Relaxed structures from a DFT study of a neutral Sb atom on Si's site in clean Si(001)-2×1

They can include metastable forms and reference structures, such as a clean host or a free molecule. Learned potentials proposed many of the starting structures, and made any amorphous part.

A slab (H32SbSi223, net moment 1 μB), relaxed in r2SCAN+rVV10 with the first 64 atoms held:
256
Lattice="15.3748 0 0 0 15.3748 0 0 0 32.5" pbc="T T F"
H 1.133 1.922 6
H 2.711 1.922 6
H 4.977 1.922 6
H 6.554 1.922 6
H 8.82 1.922 6
H 10.398 1.922 6
H 12.664 1.922 6
H 14.242 1.922 6
H 1.133 5.766 6
H 2.711 5.766 6
H 4.977 5.766 6
H 6.554 5.766 6
H 8.82 5.766 6
H 10.398 5.766 6
H 12.664 5.766 6
H 14.242 5.766 6
H 1.133 9.609 6
H 2.711 9.609 6
H 4.977 9.609 6
H 6.554 9.609 6
H 8.82 9.609 6
H 10.398 9.609 6
H 12.664 9.609 6
H 14.242 9.609 6
H 1.133 13.453 6
H 2.711 13.453 6
H 4.977 13.453 6
H 6.554 13.453 6
H 8.82 13.453 6
H 10.398 13.453 6
H 12.664 13.453 6
H 14.242 13.453 6
Si 0 1.922 6.968
Si 3.844 1.922 6.968
Si 7.687 1.922 6.968
Si 11.531 1.922 6.968
Si 0 5.766 6.968
Si 3.844 5.766 6.968
Si 7.687 5.766 6.968
Si 11.531 5.766 6.968
Si 0 9.609 6.968
Si 3.844 9.609 6.968
Si 7.687 9.609 6.968
Si 11.531 9.609 6.968
Si 0 13.453 6.968
Si 3.844 13.453 6.968
Si 7.687 13.453 6.968
Si 11.531 13.453 6.968
Si 0 0 8.327
Si 3.844 0 8.327
Si 7.687 0 8.327
Si 11.531 0 8.327
Si 0 3.844 8.327
Si 3.844 3.844 8.327
Si 7.687 3.844 8.327
Si 11.531 3.844 8.327
Si 0 7.687 8.327
Si 3.844 7.687 8.327
Si 7.687 7.687 8.327
Si 11.531 7.687 8.327
Si 0 11.531 8.327
Si 3.844 11.531 8.327
Si 7.687 11.531 8.327
Si 11.531 11.531 8.327
Si 1.922 0 9.681
Si 5.766 0 9.688
Si 9.609 0 9.68
Si 13.452 0 9.688
Si 1.922 3.844 9.681
Si 5.766 3.844 9.688
Si 9.609 3.844 9.68
Si 13.453 3.844 9.688
Si 1.922 7.688 9.681
Si 5.766 7.687 9.688
Si 9.609 7.687 9.681
Si 13.453 7.687 9.688
Si 1.922 11.531 9.681
Si 5.766 11.531 9.688
Si 9.609 11.531 9.68
Si 13.453 11.531 9.688
Si 1.922 1.922 11.036
Si 5.766 1.922 11.049
Si 9.609 1.922 11.036
Si 13.452 1.922 11.05
Si 1.922 5.766 11.036
Si 5.766 5.766 11.049
Si 9.609 5.766 11.036
Si 13.452 5.765 11.049
Si 1.922 9.609 11.037
Si 5.766 9.609 11.049
Si 9.609 9.609 11.036
Si 13.453 9.609 11.05
Si 1.922 13.453 11.036
Si 5.766 13.453 11.049
Si 9.609 13.453 11.035
Si 13.451 13.453 11.048
Si 0.008 1.921 12.401
Si 3.837 1.922 12.401
Si 7.696 1.922 12.402
Si 11.522 1.922 12.402
Si 0.008 5.765 12.401
Si 3.837 5.766 12.401
Si 7.696 5.765 12.401
Si 11.522 5.766 12.402
Si 0.008 9.609 12.402
Si 3.837 9.609 12.402
Si 7.696 9.609 12.402
Si 11.522 9.61 12.402
Si 0.007 13.453 12.399
Si 3.837 13.453 12.401
Si 7.696 13.452 12.401
Si 11.521 13.453 12.401
Si 3.837 0 13.761
Si 7.704 -0.001 13.76
Si 11.52 0 13.761
Si 0.008 3.843 13.76
Si 3.829 3.844 13.76
Si 7.697 3.843 13.761
Si 11.514 3.844 13.76
Si 0.015 7.686 13.76
Si 3.836 7.688 13.761
Si 7.705 7.687 13.76
Si 11.522 7.688 13.761
Si 0.009 11.533 13.758
Si 3.831 11.531 13.761
Si 7.697 11.531 13.761
Si 11.514 11.532 13.76
Si 0.013 15.373 13.759
Si 9.612 -0.001 15.148
Si 13.455 -0.001 15.094
Si 1.918 3.843 15.143
Si 5.762 3.843 15.095
Si 9.604 3.843 15.147
Si 13.447 3.844 15.092
Si 1.926 7.688 15.144
Si 5.772 7.688 15.094
Si 9.613 7.688 15.148
Si 13.456 7.687 15.094
Si 1.919 11.534 15.141
Si 5.764 11.532 15.097
Si 9.604 11.532 15.148
Si 13.448 11.534 15.09
Si 1.925 15.372 15.141
Si 5.772 15.373 15.094
Si 5.766 1.92 16.441
Si 13.447 1.923 16.44
Si 5.768 5.766 16.442
Si 13.45 5.764 16.442
Si 5.771 9.608 16.444
Si 13.454 9.613 16.437
Si 5.771 13.453 16.447
Si 13.452 13.452 16.443
Si 1.915 1.918 16.508
Si 9.607 1.921 16.518
Si 1.921 5.765 16.513
Si 9.61 5.765 16.518
Si 1.921 9.612 16.509
Si 9.61 9.61 16.518
Si 1.927 13.453 16.514
Si 9.609 13.452 16.519
Si 3.875 1.909 17.826
Si 7.647 1.918 17.842
Si 11.566 1.922 17.841
Si 15.331 1.921 17.831
Si 3.883 5.766 17.835
Si 7.65 5.766 17.841
Si 11.568 5.763 17.843
Si 15.335 5.766 17.834
Si 3.88 9.616 17.828
Si 7.653 9.61 17.846
Si 11.574 9.617 17.835
Si 15.337 9.615 17.832
Si 3.887 13.452 17.841
Si 7.652 13.451 17.848
Si 11.569 13.452 17.841
Si 15.341 13.453 17.832
Si 3.879 -0.001 19.202
Si 7.613 0 19.207
Si 11.564 0.001 19.199
Si 15.296 0 19.188
Si 3.905 3.831 19.176
Si 7.65 3.844 19.198
Si 11.598 3.842 19.207
Si 15.327 3.842 19.19
Si 3.869 7.696 19.184
Si 7.62 7.684 19.206
Si 11.577 7.694 19.188
Si 15.293 7.692 19.186
Si 3.934 11.529 19.198
Si 7.663 11.529 19.21
Si 11.61 11.532 19.204
Si 15.349 11.535 19.193
Si 1.891 0 20.435
Si 1.936 3.839 20.424
Si 1.889 7.696 20.429
Si 9.604 7.708 20.442
Si 1.959 11.534 20.433
Si 9.587 15.371 20.449
Si 9.621 3.825 20.46
Si 9.643 11.527 20.46
Si 5.774 3.807 20.644
Si 13.474 3.845 20.673
Si 5.729 7.716 20.655
Si 13.431 7.694 20.666
Si 5.802 11.524 20.679
Si 13.491 11.539 20.663
Si 5.739 15.368 20.678
Si 13.429 15.372 20.661
Si 1.884 5.765 21.745
Si 9.707 5.777 21.731
Si 1.917 1.924 21.765
Si 9.613 1.909 21.797
Si 1.931 9.614 21.768
Si 9.639 9.608 21.797
Si 1.927 13.454 21.769
Si 9.617 13.453 21.78
Si 5.592 5.752 21.973
Si 5.759 1.915 22.088
Si 13.458 1.914 22.063
Si 13.451 5.774 22.069
Si 5.783 9.61 22.1
Si 13.472 9.619 22.059
Si 5.772 13.446 22.081
Si 13.46 13.458 22.068
Si 7.792 1.737 23.328
Si 0.107 1.811 23.31
Si 3.72 2.03 23.313
Si 11.44 2.007 23.316
Si 3.657 5.65 23.312
Si 11.436 5.693 23.328
Si 0.098 5.874 23.307
Si 0.118 9.508 23.307
Si 7.831 9.528 23.329
Si 3.738 9.72 23.32
Si 11.463 9.736 23.31
Si 3.738 13.345 23.316
Si 11.434 13.36 23.309
Si 7.805 13.549 23.313
Si 0.114 13.559 23.31
Sb 7.747 5.862 23.424
Si 0.979 3.841 24.045
Si 2.83 7.702 24.046
Si 8.71 11.548 24.025
Si 2.848 15.371 24.047
Si 10.546 15.368 24.046
Si 8.798 3.648 24.125
Si 10.627 7.735 24.1
Si 0.995 11.533 24.051
Si 3.198 3.837 24.784
Si 11.008 3.835 24.787
Si 0.614 7.689 24.765
Si 3.216 11.534 24.775
Si 10.921 11.547 24.759
Si 8.328 15.328 24.795
Si 0.628 15.373 24.767
Si 8.431 7.882 24.977

A slab (H32SbSi223, net moment 1 μB), relaxed in r2SCAN+rVV10 with the first 64 atoms held:
256
Lattice="15.3748 0 0 0 15.3748 0 0 0 32.5" pbc="T T F"
H 1.133 1.922 6
H 2.711 1.922 6
H 4.977 1.922 6
H 6.554 1.922 6
H 8.82 1.922 6
H 10.398 1.922 6
H 12.664 1.922 6
H 14.242 1.922 6
H 1.133 5.766 6
H 2.711 5.766 6
H 4.977 5.766 6
H 6.554 5.766 6
H 8.82 5.766 6
H 10.398 5.766 6
H 12.664 5.766 6
H 14.242 5.766 6
H 1.133 9.609 6
H 2.711 9.609 6
H 4.977 9.609 6
H 6.554 9.609 6
H 8.82 9.609 6
H 10.398 9.609 6
H 12.664 9.609 6
H 14.242 9.609 6
H 1.133 13.453 6
H 2.711 13.453 6
H 4.977 13.453 6
H 6.554 13.453 6
H 8.82 13.453 6
H 10.398 13.453 6
H 12.664 13.453 6
H 14.242 13.453 6
Si 0 1.922 6.968
Si 3.844 1.922 6.968
Si 7.687 1.922 6.968
Si 11.531 1.922 6.968
Si 0 5.766 6.968
Si 3.844 5.766 6.968
Si 7.687 5.766 6.968
Si 11.531 5.766 6.968
Si 0 9.609 6.968
Si 3.844 9.609 6.968
Si 7.687 9.609 6.968
Si 11.531 9.609 6.968
Si 0 13.453 6.968
Si 3.844 13.453 6.968
Si 7.687 13.453 6.968
Si 11.531 13.453 6.968
Si 0 0 8.327
Si 3.844 0 8.327
Si 7.687 0 8.327
Si 11.531 0 8.327
Si 0 3.844 8.327
Si 3.844 3.844 8.327
Si 7.687 3.844 8.327
Si 11.531 3.844 8.327
Si 0 7.687 8.327
Si 3.844 7.687 8.327
Si 7.687 7.687 8.327
Si 11.531 7.687 8.327
Si 0 11.531 8.327
Si 3.844 11.531 8.327
Si 7.687 11.531 8.327
Si 11.531 11.531 8.327
Si 1.922 0 9.681
Si 5.766 0 9.688
Si 9.609 0 9.681
Si 13.453 0.001 9.687
Si 1.922 3.844 9.681
Si 5.765 3.844 9.688
Si 9.609 3.844 9.681
Si 13.453 3.844 9.688
Si 1.922 7.688 9.681
Si 5.766 7.687 9.688
Si 9.609 7.687 9.681
Si 13.453 7.687 9.688
Si 1.922 11.531 9.681
Si 5.765 11.531 9.688
Si 9.609 11.531 9.681
Si 13.453 11.53 9.687
Si 1.922 1.922 11.036
Si 5.766 1.922 11.049
Si 9.61 1.922 11.036
Si 13.453 1.922 11.05
Si 1.922 5.766 11.036
Si 5.766 5.766 11.049
Si 9.61 5.765 11.036
Si 13.453 5.766 11.049
Si 1.922 9.609 11.036
Si 5.765 9.609 11.049
Si 9.609 9.609 11.036
Si 13.453 9.609 11.05
Si 1.922 13.453 11.036
Si 5.766 13.453 11.049
Si 9.609 13.453 11.036
Si 13.453 13.453 11.046
Si 0.008 1.921 12.402
Si 3.836 1.922 12.401
Si 7.695 1.921 12.401
Si 11.523 1.922 12.402
Si 0.008 5.766 12.402
Si 3.836 5.766 12.401
Si 7.695 5.765 12.401
Si 11.523 5.765 12.402
Si 0.008 9.609 12.402
Si 3.836 9.61 12.401
Si 7.695 9.609 12.401
Si 11.523 9.61 12.402
Si 0.006 13.453 12.399
Si 3.836 13.453 12.401
Si 7.695 13.453 12.401
Si 11.525 13.453 12.399
Si 3.828 0 13.76
Si 7.696 -0.001 13.761
Si 11.518 -0.001 13.759
Si 0.015 3.844 13.761
Si 3.834 3.844 13.761
Si 7.704 3.843 13.76
Si 11.523 3.844 13.762
Si 0.008 7.687 13.761
Si 3.827 7.688 13.76
Si 7.697 7.687 13.761
Si 11.516 7.687 13.761
Si 0.013 11.532 13.759
Si 3.835 11.532 13.761
Si 7.703 11.531 13.76
Si 11.524 11.533 13.759
Si 0.007 15.373 13.759
Si 13.45 -0.001 15.096
Si 1.925 3.843 15.146
Si 5.771 3.842 15.092
Si 9.614 3.843 15.146
Si 13.458 3.843 15.096
Si 1.918 7.688 15.146
Si 5.761 7.69 15.092
Si 9.606 7.688 15.146
Si 13.448 7.688 15.096
Si 1.923 11.535 15.142
Si 5.77 11.533 15.095
Si 9.614 11.535 15.142
Si 13.456 11.532 15.096
Si 1.917 15.371 15.142
Si 5.761 15.373 15.095
Si 9.608 15.371 15.142
Si 5.767 1.921 16.442
Si 13.456 1.921 16.445
Si 5.766 5.766 16.437
Si 13.453 5.765 16.444
Si 5.765 9.61 16.442
Si 13.45 9.61 16.445
Si 5.766 13.453 16.447
Si 13.453 13.453 16.445
Si 1.915 1.917 16.51
Si 9.618 1.917 16.51
Si 1.918 5.766 16.517
Si 9.613 5.765 16.517
Si 1.913 9.615 16.51
Si 9.616 9.614 16.51
Si 1.922 13.453 16.517
Si 9.609 13.453 16.518
Si 3.875 1.908 17.828
Si 7.658 1.907 17.828
Si 11.572 1.918 17.84
Si 15.338 1.921 17.843
Si 3.884 5.765 17.834
Si 7.647 5.766 17.834
Si 11.57 5.766 17.842
Si 15.336 5.765 17.842
Si 3.873 9.625 17.828
Si 7.656 9.623 17.828
Si 11.568 9.61 17.843
Si 15.334 9.613 17.84
Si 3.882 13.452 17.843
Si 7.649 13.454 17.843
Si 11.568 13.452 17.839
Si 15.338 13.454 17.839
Si 7.658 -0.001 19.207
Si 3.85 3.833 19.178
Si 7.643 3.833 19.178
Si 11.574 3.842 19.196
Si 15.299 3.844 19.203
Si 3.888 7.698 19.178
Si 7.682 7.698 19.179
Si 11.606 7.687 19.203
Si 15.332 7.689 19.196
Si 3.873 11.533 19.207
Si 7.611 11.533 19.206
Si 11.563 11.533 19.2
Si 15.297 11.534 19.2
Si 3.92 15.373 19.205
Si 11.609 15.372 19.2
Si 15.342 15.373 19.2
Si 9.599 3.837 20.449
Si 1.932 7.694 20.449
Si 9.584 11.535 20.448
Si 1.947 15.371 20.448
Si 1.893 3.837 20.46
Si 9.639 7.694 20.46
Si 1.892 11.533 20.451
Si 9.639 15.373 20.451
Si 5.741 3.701 20.587
Si 5.79 7.83 20.587
Si 13.429 3.841 20.675
Si 13.477 7.69 20.675
Si 5.737 11.545 20.678
Si 13.424 11.538 20.668
Si 5.794 15.361 20.678
Si 13.481 15.368 20.668
Si 1.919 1.913 21.784
Si 9.618 1.921 21.78
Si 1.881 5.772 21.774
Si 9.651 5.759 21.773
Si 1.914 9.61 21.78
Si 9.614 9.618 21.784
Si 1.922 13.453 21.784
Si 9.609 13.453 21.784
Si 5.77 1.887 22.107
Si 13.454 1.912 22.065
Si 13.453 5.765 22.074
Si 5.761 9.644 22.107
Si 13.452 9.619 22.065
Si 5.765 13.453 22.087
Si 13.452 13.453 22.077
Sb 5.766 5.766 22.154
Si 3.72 1.82 23.329
Si 11.433 1.809 23.309
Si 0.099 2.007 23.31
Si 7.82 2.021 23.325
Si 0.088 5.667 23.327
Si 11.443 5.865 23.327
Si 3.712 9.511 23.326
Si 11.433 9.524 23.311
Si 0.098 9.721 23.309
Si 7.812 9.711 23.328
Si 0.107 13.349 23.316
Si 7.797 13.341 23.322
Si 3.734 13.564 23.323
Si 11.423 13.558 23.317
Si 8.002 5.629 23.456
Si 3.529 5.902 23.456
Si 8.684 15.361 24.049
Si 2.792 3.806 24.119
Si 10.583 3.83 24.076
Si 0.948 7.701 24.076
Si 8.739 7.725 24.118
Si 2.845 11.545 24.05
Si 10.545 11.539 24.059
Si 0.989 15.367 24.057
Si 3.211 0 24.78
Si 10.903 0 24.765
Si 0.565 3.825 24.771
Si 10.966 7.706 24.771
Si 0.624 11.532 24.764
Si 8.321 11.531 24.779
Si 8.376 3.77 24.867
Si 3.154 7.761 24.868

A slab (H32SbSi223, net moment 1 μB), relaxed in r2SCAN+rVV10 with the first 64 atoms held:
256
Lattice="15.3748 0 0 0 15.3748 0 0 0 32.5" pbc="T T F"
H 1.133 1.922 6
H 2.711 1.922 6
H 4.977 1.922 6
H 6.554 1.922 6
H 8.82 1.922 6
H 10.398 1.922 6
H 12.664 1.922 6
H 14.242 1.922 6
H 1.133 5.766 6
H 2.711 5.766 6
H 4.977 5.766 6
H 6.554 5.766 6
H 8.82 5.766 6
H 10.398 5.766 6
H 12.664 5.766 6
H 14.242 5.766 6
H 1.133 9.609 6
H 2.711 9.609 6
H 4.977 9.609 6
H 6.554 9.609 6
H 8.82 9.609 6
H 10.398 9.609 6
H 12.664 9.609 6
H 14.242 9.609 6
H 1.133 13.453 6
H 2.711 13.453 6
H 4.977 13.453 6
H 6.554 13.453 6
H 8.82 13.453 6
H 10.398 13.453 6
H 12.664 13.453 6
H 14.242 13.453 6
Si 0 1.922 6.968
Si 3.844 1.922 6.968
Si 7.687 1.922 6.968
Si 11.531 1.922 6.968
Si 0 5.766 6.968
Si 3.844 5.766 6.968
Si 7.687 5.766 6.968
Si 11.531 5.766 6.968
Si 0 9.609 6.968
Si 3.844 9.609 6.968
Si 7.687 9.609 6.968
Si 11.531 9.609 6.968
Si 0 13.453 6.968
Si 3.844 13.453 6.968
Si 7.687 13.453 6.968
Si 11.531 13.453 6.968
Si 0 0 8.327
Si 3.844 0 8.327
Si 7.687 0 8.327
Si 11.531 0 8.327
Si 0 3.844 8.327
Si 3.844 3.844 8.327
Si 7.687 3.844 8.327
Si 11.531 3.844 8.327
Si 0 7.687 8.327
Si 3.844 7.687 8.327
Si 7.687 7.687 8.327
Si 11.531 7.687 8.327
Si 0 11.531 8.327
Si 3.844 11.531 8.327
Si 7.687 11.531 8.327
Si 11.531 11.531 8.327
Si 1.922 0 9.681
Si 5.765 0 9.688
Si 9.609 0 9.681
Si 13.453 0.001 9.687
Si 1.922 3.844 9.681
Si 5.766 3.844 9.688
Si 9.609 3.844 9.681
Si 13.453 3.844 9.688
Si 1.922 7.687 9.681
Si 5.765 7.687 9.688
Si 9.609 7.687 9.681
Si 13.453 7.687 9.688
Si 1.922 11.531 9.681
Si 5.766 11.531 9.688
Si 9.609 11.531 9.681
Si 13.453 11.53 9.687
Si 1.922 1.922 11.036
Si 5.766 1.922 11.049
Si 9.609 1.922 11.036
Si 1.922 5.766 11.036
Si 5.766 5.766 11.049
Si 9.609 5.765 11.036
Si 13.453 5.766 11.049
Si 1.922 9.609 11.036
Si 5.766 9.609 11.049
Si 9.609 9.609 11.036
Si 1.922 13.453 11.036
Si 5.766 13.453 11.048
Si 9.609 13.453 11.036
Si 13.453 13.453 11.047
Si 13.453 1.922 11.05
Si 13.453 9.609 11.05
Si 0.008 1.922 12.402
Si 3.836 1.921 12.401
Si 7.695 1.921 12.401
Si 11.523 1.922 12.402
Si 0.008 5.765 12.402
Si 3.836 5.766 12.401
Si 7.695 5.765 12.401
Si 11.523 5.766 12.402
Si 0.008 9.609 12.402
Si 3.836 9.61 12.401
Si 7.695 9.61 12.401
Si 11.523 9.609 12.402
Si 0.006 13.453 12.399
Si 3.836 13.453 12.401
Si 7.695 13.452 12.401
Si 11.525 13.453 12.399
Si 0.013 -0.001 13.759
Si 3.835 0 13.761
Si 7.702 -0.001 13.76
Si 0.009 3.844 13.762
Si 3.827 3.844 13.76
Si 7.697 3.843 13.761
Si 11.516 3.844 13.761
Si 0.015 7.687 13.761
Si 3.835 7.688 13.761
Si 7.704 7.687 13.76
Si 11.522 7.687 13.762
Si 0.008 11.533 13.759
Si 3.829 11.532 13.76
Si 7.696 11.531 13.761
Si 11.518 11.533 13.759
Si 11.523 15.373 13.759
Si 13.456 -0.001 15.095
Si 1.918 3.843 15.146
Si 5.76 3.841 15.093
Si 9.605 3.843 15.146
Si 13.448 3.843 15.095
Si 1.926 7.688 15.146
Si 5.771 7.69 15.093
Si 9.613 7.688 15.146
Si 13.457 7.688 15.095
Si 1.917 11.536 15.142
Si 5.761 11.533 15.095
Si 9.607 11.535 15.142
Si 13.45 11.532 15.095
Si 1.924 15.371 15.142
Si 5.77 15.372 15.095
Si 9.614 15.37 15.142
Si 5.765 1.921 16.442
Si 13.45 1.922 16.444
Si 5.766 5.766 16.438
Si 13.453 5.766 16.444
Si 5.767 9.61 16.442
Si 13.455 9.61 16.444
Si 5.766 13.453 16.448
Si 13.453 13.453 16.444
Si 1.915 1.917 16.51
Si 9.614 1.916 16.51
Si 1.92 5.766 16.517
Si 9.611 5.765 16.517
Si 1.917 9.615 16.51
Si 9.616 9.614 16.51
Si 1.924 13.453 16.517
Si 9.607 13.453 16.517
Si 3.874 1.907 17.83
Si 7.655 1.907 17.83
Si 11.567 1.92 17.841
Si 15.334 1.919 17.838
Si 3.885 5.766 17.836
Si 7.646 5.765 17.836
Si 11.57 5.765 17.84
Si 15.336 5.767 17.84
Si 3.876 9.624 17.829
Si 7.657 9.625 17.83
Si 11.572 9.612 17.838
Si 15.338 9.611 17.841
Si 3.883 13.454 17.845
Si 7.648 13.451 17.845
Si 11.567 13.453 17.837
Si 15.339 13.453 17.837
Si 3.876 -0.001 19.21
Si 3.89 3.833 19.18
Si 7.68 3.832 19.18
Si 11.605 3.843 19.201
Si 15.333 3.843 19.194
Si 3.851 7.699 19.18
Si 7.641 7.698 19.18
Si 11.573 7.689 19.194
Si 15.301 7.688 19.201
Si 3.922 11.534 19.207
Si 7.656 11.532 19.21
Si 11.606 11.533 19.198
Si 15.343 11.534 19.198
Si 7.609 15.372 19.207
Si 11.562 15.372 19.197
Si 15.299 15.373 19.198
Si 1.932 3.839 20.448
Si 9.599 7.692 20.448
Si 1.948 11.536 20.446
Si 9.584 15.37 20.446
Si 1.892 0 20.451
Si 9.638 3.835 20.46
Si 1.893 7.696 20.46
Si 9.639 11.531 20.451
Si 5.79 3.699 20.591
Si 5.741 7.831 20.591
Si 13.477 3.842 20.672
Si 13.429 7.689 20.672
Si 5.794 11.546 20.683
Si 13.481 11.537 20.664
Si 5.737 15.36 20.683
Si 13.425 15.369 20.664
Si 1.911 1.923 21.78
Si 9.615 1.911 21.784
Si 1.881 5.761 21.771
Si 9.65 5.77 21.772
Si 1.915 9.62 21.784
Si 9.62 9.608 21.781
Si 1.92 13.453 21.781
Si 9.611 13.452 21.781
Si 5.762 1.886 22.113
Si 13.452 1.913 22.06
Si 13.453 5.766 22.071
Si 5.769 9.645 22.113
Si 13.454 9.619 22.061
Si 5.766 13.453 22.094
Si 13.453 13.453 22.071
Sb 5.766 5.765 22.156
Si 0.095 1.811 23.309
Si 7.816 1.812 23.329
Si 3.709 2.026 23.324
Si 11.435 2.009 23.31
Si 11.443 5.666 23.325
Si 0.089 5.865 23.325
Si 0.096 9.522 23.31
Si 7.822 9.505 23.324
Si 3.716 9.719 23.329
Si 11.436 9.721 23.309
Si 3.73 13.343 23.322
Si 11.426 13.348 23.314
Si 0.105 13.558 23.314
Si 7.801 13.563 23.322
Si 3.528 5.633 23.456
Si 8.003 5.898 23.456
Si 8.689 11.541 24.044
Si 2.841 15.365 24.043
Si 0.943 3.83 24.077
Si 8.741 3.801 24.116
Si 2.79 7.73 24.115
Si 10.588 7.702 24.077
Si 0.98 11.538 24.058
Si 10.551 15.368 24.058
Si 0.624 -0.001 24.763
Si 10.967 3.826 24.77
Si 0.564 7.705 24.771
Si 3.201 11.536 24.784
Si 10.906 11.532 24.763
Si 8.331 15.37 24.784
Si 3.15 3.775 24.868
Si 8.381 7.756 24.868
